Relaxed structures: amorphous Ge27Se41Te20S12

A learned potential made each cell by melting and quenching, and DFT then relaxed it at 0 K.

A cell of the glass, with its volume free (27 Ge, 12 S, 41 Se and 20 Te atoms), relaxed in r2SCAN+rVV10:
100
Lattice="14.7691 0 0 0 14.7691 0 0 0 14.7691" pbc="T T T"
Se 9.857 6.057 0.189
S 14.61 10.958 0.205
Ge 10.929 0.739 0.318
Se 12.003 2.841 0.461
Ge 1.82 0.529 0.675
Ge 3.162 9.3 0.718
S 5.243 8.576 0.962
Ge 1.387 12.341 1.041
Se 1.407 7.716 1.121
S 4.813 5.113 1.32
Se 3.763 1.649 1.443
Se 6.974 13.347 1.377
Se 9.205 9.319 1.829
Se 12.761 7.695 2.113
Se 8.145 3.424 2.181
Se 2.955 11.086 2.274
Se 12.056 11.789 2.319
Se 0.538 14.129 2.335
Se 10.617 0.214 2.624
Ge 11.4 9.52 2.684
Ge 6.341 4.75 2.917
Ge 3.469 5.23 3.14
Ge 8.461 14.11 3.084
Se 1.258 4.382 3.179
Ge 5.344 8.138 3.169
Se 7.245 6.834 3.616
S 3.364 7.372 3.877
S 5.824 10.132 4.009
Ge 8.608 2.636 4.378
Ge 10.952 11.865 4.427
Te 0.27 10.572 4.517
Se 8.646 12.244 4.519
S 7.492 0.723 4.588
Se 4.839 3.945 4.594
Se 10.948 2.714 4.854
S 11.184 9.685 4.915
Te 13.081 6.72 5.458
Te 1.389 3.833 5.701
Te 1.405 1.022 5.831
Se 2.621 11.155 5.824
Se 10.622 6.557 6.009
Se 11.958 13.169 6.108
Se 7.848 4.008 6.184
Ge 5.935 10.056 6.261
Ge 13.802 11.721 6.39
Ge 10.193 4.255 6.502
S 1.439 7.509 6.847
Se 8.232 9.798 6.846
Se 4.913 12.009 6.934
Se 5.219 1.837 7.243
Se 4.837 8.158 7.216
Ge 2.749 9.292 7.277
Ge 14.116 7.615 7.659
Ge 3.003 1.314 7.856
Se 0.318 13.137 7.854
Te 13.241 3.864 8.282
Se 7.307 13.464 8.285
Te 13.111 9.968 8.433
Te 9.222 0.401 8.46
Se 10.733 3.591 8.719
Se 1.942 3.237 8.866
Ge 5.745 0.337 9.065
Te 4.16 4.577 9.128
Te 8.764 6.856 9.196
Ge 7.994 9.333 9.167
Ge 0.495 11.323 9.37
Se 3.471 14.361 9.425
Se 2.47 10.075 9.515
Te 13.782 6.074 9.742
Te 13.201 0.526 10.058
Se 5.928 9.883 10.203
S 9.303 10.735 10.387
Te 10.869 13.99 10.429
Te 3.245 6.703 10.526
Te 6.907 1.864 10.861
Te 7.582 5.753 11.415
Se 13.089 2.594 11.594
Te 0.285 12.501 11.618
Ge 7.492 10.83 11.709
Te 4.589 2.812 12.021
Se 14.767 8.57 12.099
Se 6.618 12.923 12.423
Te 9.679 4.695 12.811
Te 2.946 5.701 13.076
Ge 0.953 10.485 13.082
Se 11.666 9.147 13.359
Se 7.632 9.215 13.42
S 3.151 10.098 13.389
Ge 0.778 6.987 13.708
Se 8.983 0.918 13.768
Ge 13.517 1.702 13.757
Se 10.165 12.18 13.835
Se 13.579 5.632 13.952
Ge 8.202 13.459 14.111
Se 12.709 14.266 14.074
S 0.882 2.164 14.22
S 2.41 13.527 14.197
Te 5.302 1.213 14.266
Ge 9.646 9.914 14.369
Ge 11.924 7.199 14.699

A cell of the glass, with its volume free (27 Ge, 12 S, 41 Se and 20 Te atoms), relaxed in r2SCAN+rVV10:
100
Lattice="14.5915 0 0 0 14.5915 0 0 0 14.5915" pbc="T T T"
Ge 13.717 3.04 0.069
Se 9.64 5.968 0.143
Se 13.373 6.3 0.102
Ge 7.415 5.107 0.276
Te 1.672 13.444 0.796
Ge 10.067 3.766 0.909
Ge 10.713 13.117 0.954
S 7.936 3.091 1.119
Ge 5.936 8.307 1.082
Se 8.611 12.019 1.325
S 13.705 1.125 1.454
Ge 12.42 10.109 1.631
S 14.579 9.572 1.765
S 12.598 12.311 1.918
Se 6.17 6.134 2.005
Ge 14.426 7.354 2.019
Te 9.831 0.5 2.348
Se 2.113 6.738 2.265
Te 3.981 12.996 2.347
Te 4.961 1.565 2.357
Te 1.426 4.279 2.364
Se 11.507 3.945 2.793
Ge 12.087 1.639 2.888
Se 5.961 9.821 2.923
Se 10.884 9.127 3.16
Te 3.489 10.272 3.236
Se 13.228 6.725 3.958
Te 0.237 12.52 4.188
Te 2.739 0.507 4.406
Te 0.073 4.643 4.726
Se 10.558 12.69 4.949
Se 12.777 1.333 5.148
Se 9.041 6.06 5.21
Se 5.09 6.698 5.189
Ge 11.012 10.389 5.19
Ge 12.741 13.566 5.401
Te 6.302 12.641 5.471
Te 5.272 0.624 5.616
Se 2.322 2.803 5.998
Se 1.84 13.131 6.028
Te 1.619 8.473 6.115
S 12.976 9.979 6.165
S 9.152 9.77 6.266
Ge 6.987 5.946 6.406
Ge 9.478 7.661 6.924
Ge 4.035 7.947 6.914
Se 6.259 3.769 7.004
Se 9.679 1.659 7.131
S 12.915 3.999 7.497
Se 5.132 9.966 7.643
Te 7.717 13.301 7.733
Se 11.564 7.103 7.831
Se 13.009 13.557 7.768
Ge 12.954 11.227 8.039
Te 0.657 6.902 8.113
Te 1.713 1.781 8.275
Ge 8.046 2.959 8.328
Se 7.615 7.209 8.314
Ge 11.214 2.904 8.476
Se 4.199 6.7 8.949
Ge 14.197 3.127 9.12
S 0.28 10.776 9.093
Te 3.691 13.159 9.118
Se 9.588 4.508 9.254
Se 11.089 10.709 9.421
Ge 11.93 8.504 9.729
Ge 4.889 8.833 9.699
Ge 14.376 8.717 9.825
Te 6.233 12.405 9.903
Se 12.552 1.683 10.037
Se 6.772 1.947 10.066
Se 9.909 14.292 10.147
Se 14.572 4.908 10.699
Se 3.593 3.259 10.948
S 3.378 9.871 11.026
Se 6.59 8.581 11.324
Te 2.773 14.496 11.297
Ge 8.65 1.376 11.377
Se 11.17 7.344 11.653
Se 9.969 3.293 12.02
Se 8.963 11.036 11.998
Ge 1.511 3.689 12.063
Se 0.342 8.636 12.158
Ge 9.628 13.285 12.263
Ge 4.896 9.62 12.639
Se 6.351 5.164 12.754
Se 0.431 1.767 12.926
Te 1.804 12.358 12.921
S 8.096 0.094 13.133
Ge 4.391 3.871 13.146
Ge 12.852 8.093 13.198
Se 11.677 13.38 13.419
Se 5.548 11.696 13.634
Se 2.399 5.108 13.748
Se 11.08 2.305 13.884
Ge 7.746 10.883 14.02
Te 4.615 1.531 14.203
S 11.577 9.658 14.216
Se 3.977 8.279 14.337
S 7.799 8.678 14.463

A cell of the glass, with its volume free (27 Ge, 12 S, 41 Se and 20 Te atoms), relaxed in r2SCAN+rVV10:
100
Lattice="14.7437 0 0 0 14.7437 0 0 0 14.7437" pbc="T T T"
Ge 10.157 8.774 0.004
Ge 3.847 14.399 0.033
S 1.87 6.278 0.099
Se 3.31 1.955 0.426
Te 10.57 1.909 0.686
Se 1.246 10.174 1.079
Ge 13.237 4.967 1.482
Se 4.69 8.379 1.602
Ge 9.051 10.854 1.949
Se 13.066 7.252 2.092
Ge 1.996 5.613 2.238
Se 3.816 13.327 2.159
S 10.102 8.905 2.261
Te 13.931 10.802 2.446
Se 14.061 13.323 2.419
Te 7.523 3.665 2.469
Se 0.414 3.898 2.474
Se 4.095 4.587 2.584
Se 7.61 6.226 2.589
S 10.209 12.648 2.606
Ge 2.565 9.098 2.716
Te 11.193 4.032 2.75
Se 7.431 0.309 3.124
Ge 5.333 6.531 3.139
Se 7.125 11.149 3.28
Te 4.971 0.252 3.742
Se 1.618 7.306 3.892
Se 10.845 0.754 4.024
Ge 8.449 13.031 3.953
Te 11.898 6.468 4.248
Se 3.647 10.593 4.173
S 14.2 1.206 4.829
Ge 14.237 13.703 4.761
Se 5.255 6.987 5.475
Te 6.269 3.205 5.636
Se 2.654 2.711 5.746
Ge 10.706 2.709 5.707
Te 1.734 12.921 5.76
Ge 4.301 9.12 5.941
S 12.631 12.684 5.958
Ge 10.968 14.208 5.963
Se 8.957 12.947 6.265
Ge 0.757 1.574 6.599
Te 9.4 7.236 6.568
Te 10.616 9.643 6.623
Te 13.383 6.274 6.865
Te 13.391 8.977 6.854
Se 6.202 10.249 6.855
Te 8.464 2.093 6.991
Te 5.149 12.539 7.095
Se 2.379 9.293 7.315
S 2.049 5.747 7.467
Se 11.295 1.117 7.611
Ge 3.235 3.865 7.746
S 14.238 2.974 7.808
Se 1.184 14.321 7.822
Se 5.543 4.183 7.897
Te 7.581 7.394 8.606
Ge 2.542 7.457 8.809
S 2.757 2.764 9.612
Ge 13.937 6.425 9.574
Ge 5.166 12.444 9.673
Ge 0.522 2.848 9.766
S 4.46 7.166 9.93
Se 10.919 13.747 9.904
Se 0.899 7.932 10.443
Se 4.536 14.6 10.44
Te 7.928 5.398 10.507
Se 7.38 12.316 10.493
Se 11.869 7.176 10.577
Se 3.568 10.944 10.627
Se 14.661 0.734 10.695
Se 7.918 1.456 11.094
Se 14.463 4.565 11.101
Ge 4.573 8.931 11.325
S 10.431 10.357 11.271
Te 14.37 10.649 11.279
Ge 10.08 0.561 11.508
Se 11.394 2.573 11.487
Ge 6.582 14.284 11.62
Ge 12.283 9.156 11.756
Ge 11.157 12.401 11.828
Se 6.798 9.151 12.084
Ge 7.332 6.89 12.567
Ge 0.827 0.945 12.869
Se 13.265 12.358 12.861
Se 2.598 2.547 13.027
S 3.189 8.8 13.098
Se 9.949 13.805 13.361
Te 1.859 13.391 13.462
Ge 12.35 2.671 13.646
Se 5.483 5.616 13.581
Se 9.379 6.745 13.786
Se 12.941 4.954 13.886
Se 12.448 8.826 14.116
Te 6.27 13.713 14.134
Se 8.86 10.718 14.331
S 13.885 1.199 14.365
Ge 3.87 7.125 14.364
Te 8.119 2.973 14.615

A cell of the glass, with its volume free (27 Ge, 12 S, 41 Se and 20 Te atoms), relaxed in r2SCAN+rVV10:
100
Lattice="14.5567 0 0 0 14.5567 0 0 0 14.5567" pbc="T T T"
Se 11.597 3.979 0.02
Ge 13.097 14.289 0.02
Ge 1.747 1.671 0.186
Te 5.795 4.699 0.171
Te 12.19 7.848 0.205
S 2.137 3.952 0.54
Te 3.623 7.602 0.509
Se 6.364 0.55 0.793
Se 12.071 12.331 0.922
Te 2.002 9.77 1.037
Ge 9.905 13.285 0.963
Se 10.257 9.293 1.066
Te 6.054 8.58 1.517
Se 9.96 1.005 1.625
Se 13.822 1.156 1.861
S 9.038 5.876 1.867
Ge 12.609 3.202 1.995
Ge 6.821 6.16 2.046
Ge 3.236 13.342 2.016
Se 3.211 1.141 2.113
Se 8.492 12.032 2.397
Ge 6.839 13.734 2.669
Ge 9.684 7.78 2.818
Se 0.307 8.947 2.841
Se 0.987 12.897 2.838
Se 14.1 4.852 2.862
Se 4.942 12.553 3.517
Se 10.98 3.276 3.744
S 7.705 0.696 4.101
Te 2.859 3.855 4.055
Se 11.661 7.465 4.14
Ge 0.701 10.907 4.114
Se 6.549 5.096 4.224
Ge 12.282 5.143 4.374
Se 3.94 7.883 4.45
Se 8.106 8.721 4.358
S 11.012 13.47 4.45
Ge 4.359 5.665 5.116
Te 4.369 1.89 5.266
S 2.566 10.93 5.343
Se 13.31 11.026 5.506
Ge 9.141 14.17 5.459
Se 14.247 0.478 6.035
Ge 12.649 13.263 6.012
Te 8.803 4.863 6.073
Ge 2.643 8.857 6.176
Se 0.526 7.769 6.293
Te 9.369 7.579 6.411
Se 12.867 4.94 6.69
Se 8.027 12.514 6.707
Se 9.69 1.482 6.828
Ge 3.735 3.083 7.443
Se 4.481 5.376 7.446
Te 1.135 3.554 7.683
Te 4.046 13.121 7.71
Se 10.781 5.288 7.803
Te 6.447 14.315 7.755
Se 4.086 8.862 8.049
S 11.832 12.962 8.062
Ge 14.43 1.335 8.273
Ge 10.926 0.392 8.543
Te 7.491 7.338 8.533
Ge 14.504 8.574 8.464
Se 12.162 8.837 8.725
Se 0.821 10.757 8.802
Se 12.412 2.081 9.294
S 4.548 2.183 9.284
Se 8.123 3.093 9.551
Te 7.127 9.816 9.657
Ge 2.932 10.169 9.667
S 0.921 14.479 9.67
Se 0.795 6.816 9.8
Se 4.007 12.226 10.132
Se 9.65 14.104 10.33
Ge 2.601 2.846 10.437
Te 6.228 4.336 10.869
Ge 8.345 1.356 11.13
Ge 12.127 8.981 11.133
Se 3.274 5.055 11.487
Se 10.664 10.791 11.631
Se 6.294 0.222 11.658
Ge 0.915 0.771 11.805
Ge 1.04 8.038 11.801
Se 3.165 9.108 11.793
Te 8.471 9.589 12.024
Te 14.218 3.073 12.099
Se 14.106 9.842 12.117
Se 3.18 1.21 12.358
Te 11.375 6.814 12.371
Te 7.184 6.126 12.767
S 11.88 0.561 12.915
S 8.861 2.652 12.904
Ge 1.584 4.628 13.066
Se 0.287 13.418 13.225
S 9.119 13.145 13.433
S 0.753 6.682 13.586
Ge 6.951 13.624 13.626
Se 5.806 11.547 13.915
Ge 10.555 1.909 14.08
Te 3.45 12.468 14.053

A cell of the glass, with its volume free (27 Ge, 12 S, 41 Se and 20 Te atoms), relaxed in r2SCAN+rVV10:
100
Lattice="14.6509 0 0 0 14.6509 0 0 0 14.6509" pbc="T T T"
Ge 13.367 4.345 0.132
S 3.558 13.525 0.217
S 11.428 8.139 0.429
Se 6.754 0.84 0.721
Te 1.666 10.359 0.783
Ge 1.601 2.449 0.974
Te 5.219 7.48 1.06
Te 2.603 7.823 1.649
Se 8.639 11.226 1.73
Ge 4.721 3.932 2.115
S 11.937 13.445 2.132
Se 0.902 0.536 2.192
S 12.998 3.839 2.263
Ge 12.723 11.371 2.479
Te 2.052 4.374 2.652
Se 4.605 1.481 2.812
Te 10.487 1.752 2.931
Te 6.793 8.585 3.079
Ge 10.136 12.538 3.089
Se 13.545 7.775 3.211
Te 0.563 11.11 3.204
Ge 12.553 5.634 3.559
Ge 2.682 0.533 3.785
Te 8.68 14.598 3.824
Se 10.214 5.526 3.852
Te 3.307 12.65 4.042
Se 6.233 4.716 4.118
S 11.295 10.846 4.117
Se 5.846 12.906 4.271
Se 12.356 1.552 4.701
Ge 14.275 7.368 5.442
Te 5.628 7.698 5.363
Se 13.676 5.076 5.576
Te 9.727 7.166 5.715
Se 5.789 1.344 5.779
Se 1.46 0.997 5.902
Se 1.901 7.764 5.927
Se 4.37 9.895 6.015
Ge 5.54 3.691 6.101
S 3.364 4.284 6.244
Ge 5.848 11.753 6.351
Se 9.171 3.041 6.468
Se 8.149 11.287 6.537
Ge 10.961 1.49 6.606
S 10.03 14.106 6.902
Se 13.33 8.965 6.964
Se 13.4 13.331 7.146
Ge 2.6 2.493 7.276
S 1.763 11.255 7.417
Ge 0.954 9.172 7.591
Se 6.614 4.829 7.933
Ge 5.594 0.575 7.992
Te 11.077 6.426 8.026
Se 4.787 12.995 8.087
Ge 10.294 3.95 8.335
Se 12.144 2.419 8.449
Ge 11.378 13.192 8.423
Se 10.961 10.824 8.626
Ge 0.321 12.464 8.65
Ge 8.585 10.55 8.764
S 3.951 1.777 8.938
Se 13.938 5.382 8.931
Se 8.144 8.208 8.893
Te 5.62 8.601 9.161
Se 7.458 1.029 9.387
Te 1.043 3.395 9.36
Ge 7.194 3.364 9.741
Se 1.674 8.515 9.756
Te 3.186 5.025 9.945
S 1.492 13.95 9.856
S 9.282 3.931 10.341
Se 7.497 11.83 10.447
Se 14.024 11.267 10.479
Se 11.256 14.286 10.474
Ge 0.148 6.901 10.62
Se 12.891 8.092 11.496
Ge 1.127 12.487 11.536
Se 5.644 8.403 11.695
Ge 11.31 12.18 11.702
Te 5.77 4.054 11.86
Se 2.981 11.01 11.865
Se 5.116 14.451 11.871
Ge 7.092 10.24 12.188
Te 1.766 5.693 12.285
Ge 4.374 12.526 13.034
Se 9.013 9.207 13.117
S 9.727 13.041 13.304
Se 11.501 4.833 13.416
Te 7.894 4.296 13.603
Ge 12.514 6.986 13.555
Se 12.775 13.247 13.633
Se 0.502 13.364 13.645
Te 8.522 1.628 13.729
Se 3.297 2.522 13.907
Se 14.444 2.45 14.007
Se 6.156 11.364 14.032
Ge 4.726 0.638 14.082
Ge 9.79 11.121 14.346
Te 12.41 10.499 14.512
Se 14.598 6.401 14.601

A cell of the glass, with its volume free (27 Ge, 12 S, 41 Se and 20 Te atoms), relaxed in r2SCAN+rVV10:
100
Lattice="14.7502 0 0 0 14.7502 0 0 0 14.7502" pbc="T T T"
Te 4.136 0.732 0.047
Ge 14.468 8.371 0.027
Se 13.499 10.581 0.051
Te 3.409 8.286 0.227
Ge 8.928 5.816 0.484
Te 11.231 1.904 0.706
Se 6.658 5.255 0.77
Te 0.068 4.239 1.249
Te 2.215 11.988 1.251
Se 9.36 11.403 1.397
Se 1.376 8.021 1.708
Ge 9.474 9.05 1.668
Te 12.957 13.832 1.817
Ge 11.963 6.512 1.906
S 10.182 5.189 2.213
S 7.641 8.223 2.608
Te 1.525 2.42 2.714
S 11.433 8.546 2.667
Se 4.271 12.25 2.845
Ge 0.251 12.642 2.875
Te 6.599 4.72 3.318
Te 13.851 5.645 3.446
Te 4.199 6.023 3.558
Se 13.711 10.864 3.771
S 7.155 12.814 4.262
Se 12.965 1.41 4.362
Se 1.275 13.82 4.646
Te 2.627 4.104 4.65
Ge 8.142 8.575 4.759
S 9.399 1.946 4.921
Se 9.886 10.099 4.901
Ge 3.047 12.249 4.881
Se 5.752 1.571 5.215
Se 10.887 13.032 5.169
S 2.299 10.165 5.316
Ge 11.002 0.532 5.466
Se 6.083 9.369 5.609
Se 8.588 6.459 5.818
Ge 0.154 10.563 5.778
Ge 6.123 14.009 5.781
Ge 8.654 12.002 5.99
Se 13.737 8.53 6.278
Ge 7.757 1.719 6.477
Ge 13.472 2.335 6.463
Se 1.019 1.83 6.698
Se 4.224 12.997 6.794
Se 12.96 4.597 6.856
S 1.776 6.392 7.3
S 14.731 12.264 7.281
Se 7.663 14.399 7.622
Se 5.444 5.968 7.704
Ge 6.106 8.277 7.694
Se 11.949 0.962 7.821
Te 9.804 7.332 7.867
Ge 0.167 7.676 8.146
Te 8.355 3.617 8.156
Se 11.824 10.292 8.369
Ge 3.497 6.921 8.66
Se 4.16 9.198 8.674
Ge 1.559 1.958 8.998
Se 8.005 8.825 8.992
Ge 14.016 11.011 9.002
Te 4.111 2.502 9.111
Ge 10.264 2.213 9.206
Ge 13.256 4.519 9.194
Te 10.606 12.338 9.261
Se 1.007 9.441 9.431
Se 13.289 6.816 9.676
Se 1.344 14.469 9.694
Se 0.271 3.413 10.356
Se 11.393 3.838 10.516
S 2.581 6.225 10.572
Se 9.637 0.568 10.72
Se 14.239 12.094 11.133
S 5.831 4.941 11.342
Se 5.975 14.313 11.296
Ge 12.031 14.507 11.261
Ge 4.324 1.285 11.393
Se 11.511 9.339 11.846
Ge 10.448 11.463 11.751
Ge 4.224 6.356 12.048
Te 2.128 0.044 12.137
Se 5.447 8.373 12.169
S 8.302 10.998 12.239
Te 7.335 6.551 12.452
Se 0.514 8.434 12.539
Ge 13.643 10.173 12.46
Se 11.262 13.131 13.176
Te 12.977 1.708 13.26
Se 4.919 2.67 13.267
Se 9.647 4.636 13.264
Ge 5.852 13.889 13.645
Te 8.964 2.296 14.046
Se 3.382 5.823 14.197
Se 5.557 11.593 14.249
Se 9.459 7.974 14.317
Ge 7.956 11.82 14.291
Se 12.887 6.558 14.462
S 7.942 14.063 14.459
Te 0.014 0.033 14.64
